Relaxed crystal structures

YSc2Zr (R-3m), relaxed in r2SCAN:
{"group": "R-3m", "cell": {"a": 3.333, "c": 32.862}, "sites": [["Y", "3a", 0, 0, 0], ["Zr", "3b", 0, 0, 0.5], ["Sc", "6c", 0, 0, 0.2439]]}

CaLa2Y (R-3m), relaxed in r2SCAN:
{"group": "R-3m", "cell": {"a": 3.753, "c": 37.357}, "sites": [["Y", "3a", 0, 0, 0], ["Ca", "3b", 0, 0, 0.5], ["La", "6c", 0, 0, 0.2537]]}

YSc2Zr (R-3m), relaxed in PBEsol:
{"group": "R-3m", "cell": {"a": 3.271, "c": 32.003}, "sites": [["Y", "3a", 0, 0, 0], ["Zr", "3b", 0, 0, 0.5], ["Sc", "6c", 0, 0, 0.2446]]}

LaY2Mg (R-3m), relaxed in r2SCAN:
{"group": "R-3m", "cell": {"a": 3.617, "c": 33.816}, "sites": [["La", "3a", 0, 0, 0], ["Mg", "3b", 0, 0, 0.5], ["Y", "6c", 0, 0, 0.2443]]}

LiLaY2 (R-3m), relaxed in r2SCAN:
{"group": "R-3m", "cell": {"a": 3.604, "c": 34.193}, "sites": [["La", "3a", 0, 0, 0], ["Li", "3b", 0, 0, 0.5], ["Y", "6c", 0, 0, 0.2452]]}

YScMg2 (R-3m), relaxed in r2SCAN:
{"group": "R-3m", "cell": {"a": 3.382, "c": 32.037}, "sites": [["Y", "3a", 0, 0, 0], ["Sc", "3b", 0, 0, 0.5], ["Mg", "6c", 0, 0, 0.2466]]}

CaLaY2 (R-3m), relaxed in r2SCAN:
{"group": "R-3m", "cell": {"a": 3.697, "c": 36.75}, "sites": [["La", "3a", 0, 0, 0], ["Ca", "3b", 0, 0, 0.5], ["Y", "6c", 0, 0, 0.2532]]}

Y3Mg (R-3m), relaxed in r2SCAN:
{"group": "R-3m", "cell": {"a": 3.608, "c": 33.917}, "sites": [["Y", "3a", 0, 0, 0], ["Mg", "3b", 0, 0, 0.5], ["Y", "6c", 0, 0, 0.2461]]}

NaLa2Y (R-3m), relaxed in r2SCAN:
{"group": "R-3m", "cell": {"a": 3.689, "c": 37.775}, "sites": [["Y", "3a", 0, 0, 0], ["Na", "3b", 0, 0, 0.5], ["La", "6c", 0, 0, 0.2552]]}
